Relaxed point defects in CaCrP2O7 (P-1)

Each is one defect in a periodic cell, named by the atoms that it adds and removes. Nearby atoms may have rearranged, and its site needn't be the most stable one. Unless it was free, the lattice is the bulk crystal's, which may come from another functional.

One interstitial H atom (Ca4Cr4HO28P8, net moment 1 μB), relaxed in r2SCAN+U with the lattice free:
45
Lattice="-2.3385 -6.07 -0.0981 3.5774 -6.044 -0.0429 7.6692 -10.2728 14.8754" pbc="T T T"
H -1.979 -6.455 -0.091
O 0.927 -4.429 0.413
P 0.777 -8.015 0.829
O 1.295 -9.452 0.903
Cr 2.661 -5.215 1.194
O 1.762 -7.027 1.379
O -0.541 -7.99 1.746
O 2.005 -11.775 2.17
Ca 3.249 -9.816 2.366
P 2.432 -13.066 2.865
O 3.602 -7.821 3.438
O 1.638 -4.529 3.426
O 3.455 -12.785 3.932
O 1.494 -9.451 3.881
P 2.666 -4.197 4.471
Ca 1.866 -7.434 4.919
O 3.093 -5.448 5.253
O 5.615 -9.257 5.555
O 3.292 -10.207 5.999
Cr 2.474 -12.059 6.074
O 3.805 -7.781 6.392
P 4.314 -9.219 6.491
O 4.166 -12.838 6.875
O 4.822 -9.513 7.907
P 4.704 -13.136 8.27
O 5.207 -14.577 8.36
Cr 6.537 -10.301 8.644
O 5.728 -12.147 8.755
O 3.446 -13.111 9.281
O 5.916 -16.932 9.506
Ca 7.134 -14.951 9.801
P 6.3 -18.184 10.297
O 7.462 -12.941 10.828
O 5.527 -9.673 10.816
O 5.366 -14.566 11.267
O 7.238 -17.844 11.446
P 6.563 -9.345 11.855
Ca 5.728 -12.58 12.354
O 7.027 -10.63 12.553
O 9.537 -14.457 12.985
O 7.208 -15.399 13.256
Cr 6.35 -17.215 13.427
O 7.694 -12.961 13.7
P 8.179 -14.407 13.853
O 7.995 -17.979 14.263
